Relaxed structures from a DFT study of a free-standing (100) film of 6 cation layers cut from monoclinic (P21/c) Hf0.5Zr0.5O2; Hf and Zr in alternate planes, with 2 HCl taken up on each face per 27 Å² cell

They can include metastable forms, forms that only their symmetry keeps from distorting, and reference structures, such as a clean host or a free molecule. Many lattices were held, and may come from another functional. Learned potentials proposed many of the starting structures, and made any amorphous part.

A film (4 Cl, 4 H, 6 Hf, 24 O and 6 Zr atoms), relaxed in r2SCAN+rVV10:
44
Lattice="5.2088 0 0 0 5.2685 0 0 0 30.9" pbc="T T F"
Cl 2.966 0.681 6.98
Cl 4.806 3.318 7.043
H 0.287 0.656 7.63
H 2.307 3.264 7.617
O 0.549 0.851 8.541
O 2.05 3.465 8.528
Zr 2.44 0.226 9.281
Hf 0.199 2.856 9.312
O 3.844 1.578 10.163
O 3.996 4.189 10.162
O 1.361 1.63 10.679
O 1.276 4.247 10.673
Zr 5.02 0.313 11.537
Hf 2.817 2.949 11.534
O 3.4 4.754 12.535
O 4.403 2.128 12.558
O 0.795 0.244 13.327
O 1.795 2.871 13.299
Hf 0.222 2.055 14.327
Zr 2.406 4.691 14.322
O 3.875 0.732 15.187
O 3.968 3.344 15.182
O 1.363 0.838 15.717
O 1.271 3.45 15.713
Hf 2.826 2.127 16.573
Zr 5.01 4.76 16.577
O 4.399 1.31 17.6
O 3.4 3.938 17.573
O 1.798 2.053 18.34
O 0.795 4.694 18.364
Hf 0.213 1.23 19.365
Zr 2.415 3.867 19.363
O 3.965 2.549 20.22
O 3.88 5.2 20.227
O 1.239 2.601 20.737
O 1.391 5.259 20.738
Hf 2.803 1.323 21.587
Zr 5.044 3.952 21.619
O 4.654 0.712 22.373
O 3.154 3.326 22.359
H 4.91 0.912 23.285
H 2.891 3.52 23.271
Cl 2.201 0.858 23.856
Cl 0.362 3.494 23.92
